CsTaCl6 (R-3)

This crystal was built from TlTaF6 (R-3; itself a constructed crystal) by replacing Tl by Cs, then replacing F by Cl.

GPAW relaxed the cell in PBEsol, with GPAW's PBE PAW data sets, plane waves to 600 eV, Gaussian smearing of 0.02 eV. That geometry also served for the hybrid HSE06 (Quantum ESPRESSO). A copy was also relaxed with the machine-learned potential PET-MAD-S 1.6.

Computing times, on virtual CPUs of a shared Intel Xeon server
Method | k-points | One run
PBEsol (GPAW) | 4×4×4 | 2.2 min on 2 CPUs
r2SCAN (GPAW) | 4×4×4 | 13 min on 6 CPUs
MS-PBEl (VASP) | 4×4×4 | not given
HSE06 (Quantum ESPRESSO) | 2×2×2 | not given
DD-RSH-CAM (VASP) | 2×2×2 | not given
PET-MAD-S 1.6 | n/a | under 1 s on 1 CPU
One run is the wall time to compute the 8-atom cell from scratch, at fixed geometry with those k-points, plus any analysis of its bands, orbitals and charges, which differs between methods. One run of DD-RSH-CAM (VASP) leaves out the run for its permittivity.

An atom moved by 0.9 Å as the cell relaxed, so its bonds may not be those that it was built with.

Property | PBEsol | HSE06 | PET-MAD-S 1.6
Band gap (eV) | 2.60 | 3.51 | n/a
Formation energy (eV/atom) | −1.632 | n/a | −1.838
Volume per atom (Å³) | 31.74 | n/a | 32.35
Harmonic-mean electron mass (m_e) | 1.166 | n/a | n/a

In PBEsol the gap is indirect; the valence edge is mainly Cl p; the conduction edge is mainly Ta d. MS-PBEl in the program VASP disagrees on the volume per atom, giving 38.99 Å³. The hybrid DD-RSH-CAM in the program VASP disagrees on the band gap, giving 5.38 eV.

At 0 K, local-orbital WC in the program SIESTA finds no imaginary vibration at the zone centre, though PET-MAD-S 1.6 finds almost no stiffness against one strain.

The crystal is trigonal (R-3). Its primitive cell in POSCAR format:
CsTaCl6
1.0
3.4262 -1.9781 -6.2437
-3.4262 -1.9781 -6.2437
0 3.9562 -6.2437
Cl Ta Cs
6 1 1
Direct
0.6304 0.107 0.5457
0.3696 0.893 0.4543
0.107 0.5457 0.6304
0.893 0.4543 0.3696
0.5457 0.6304 0.107
0.4543 0.3696 0.893
0.5 0.5 0.5
0 0 0